Relaxed structures: F-43m NiMnSb(110) on Fm-3m Al(100)

2 cells of NiMnSb(110) on 6 of Al(100), with [001] along [011]; the film is strained by +1.7% and −4.1% in the plane and +1.3% along its normal. The learned potential PET-MAD placed the film on the substrate, for up to three pairs of terminations. DFT then relaxed up to 6 Å on each side of the interface, with the rest of the substrate held and the rest of the film rigid, and the same atoms of each slab alone.

The interface (36 Al, 12 Mn, 12 Ni and 12 Sb atoms), relaxed in r2SCAN+rVV10:
72
Lattice="5.6254 0 0 0 8.4381 0 0 0 35.84" pbc="T T F"
Al 1.404 1.403 6.52
Al 4.217 1.403 6.52
Al 1.404 4.216 6.52
Al 4.217 4.216 6.52
Al 1.404 7.028 6.52
Al 4.217 7.028 6.52
Al 2.81 2.811 8.55
Al 5.623 2.811 8.55
Al 2.81 5.624 8.55
Al 5.623 5.624 8.55
Al 2.81 8.436 8.55
Al 5.623 8.436 8.55
Al 1.406 1.406 10.563
Al 4.219 1.406 10.563
Al 1.406 4.219 10.563
Al 4.219 4.219 10.563
Al 1.406 7.032 10.563
Al 4.219 7.032 10.563
Al 0.005 2.818 12.574
Al 2.811 2.824 12.575
Al 0.009 5.625 12.597
Al 2.827 5.624 12.588
Al 0.005 8.431 12.574
Al 2.811 8.425 12.575
Al 4.235 1.406 14.492
Al 1.422 1.406 14.569
Al 1.386 4.211 14.63
Al 4.232 4.236 14.592
Al 1.387 7.038 14.63
Al 4.231 7.013 14.591
Al 0.01 0.014 16.501
Al 2.916 0.074 16.509
Al 2.914 2.741 16.506
Al 0.009 2.796 16.503
Al 2.721 5.625 16.489
Al 5.429 5.627 16.785
Ni 2.938 1.416 18.607
Mn 4.323 3.623 18.686
Mn 4.324 7.65 18.692
Ni 2.869 5.637 18.804
Sb 1.469 3.525 18.897
Sb 1.469 7.748 18.899
Sb 4.255 1.419 20.829
Mn 1.46 1.418 20.882
Ni 0.022 3.524 20.921
Mn 1.439 5.637 20.941
Sb 4.261 5.637 20.916
Ni 0.022 7.751 20.923
Ni 2.86 1.419 22.985
Sb 1.449 3.52 23.016
Mn 4.255 3.521 23.002
Ni 2.848 5.638 23.015
Sb 1.449 7.756 23.016
Mn 4.255 7.755 23.003
Mn 1.442 1.419 25.108
Sb 4.255 1.419 25.108
Ni 0.035 3.528 25.108
Mn 1.442 5.638 25.108
Sb 4.255 5.638 25.108
Ni 0.035 7.747 25.108
Ni 2.848 1.419 27.209
Sb 1.442 3.528 27.209
Mn 4.255 3.528 27.209
Ni 2.848 5.638 27.209
Sb 1.442 7.747 27.209
Mn 4.255 7.747 27.209
Mn 1.442 1.419 29.311
Sb 4.255 1.419 29.311
Ni 0.035 3.528 29.311
Mn 1.442 5.638 29.311
Sb 4.255 5.638 29.311
Ni 0.035 7.747 29.311

The strained slab of F-43m NiMnSb(110) alone (12 Mn, 12 Ni and 12 Sb atoms), relaxed in r2SCAN+rVV10:
36
Lattice="5.6254 0 0 0 8.4381 0 0 0 24" pbc="T T F"
Sb 1.41 3.53 6.622
Sb 1.41 7.749 6.622
Mn 4.226 3.53 6.836
Mn 4.226 7.749 6.836
Ni 2.815 1.42 6.853
Ni 2.815 5.639 6.853
Mn 1.475 1.42 8.827
Sb 4.303 1.42 8.847
Mn 1.475 5.639 8.827
Sb 4.303 5.639 8.847
Ni 0.085 3.53 8.855
Ni 0.085 7.749 8.855
Ni 2.885 1.42 10.947
Mn 4.289 3.53 10.941
Ni 2.885 5.639 10.947
Mn 4.289 7.749 10.941
Sb 1.479 3.53 10.956
Sb 1.479 7.749 10.956
Mn 1.466 1.42 13.051
Sb 4.278 1.42 13.051
Ni 0.059 3.53 13.051
Mn 1.466 5.639 13.051
Sb 4.278 5.639 13.051
Ni 0.059 7.749 13.051
Ni 2.872 1.42 15.152
Sb 1.466 3.53 15.152
Mn 4.278 3.53 15.152
Ni 2.872 5.639 15.152
Sb 1.466 7.749 15.152
Mn 4.278 7.749 15.152
Mn 1.466 1.42 17.254
Sb 4.278 1.42 17.254
Ni 0.059 3.53 17.254
Mn 1.466 5.639 17.254
Sb 4.278 5.639 17.254
Ni 0.059 7.749 17.254
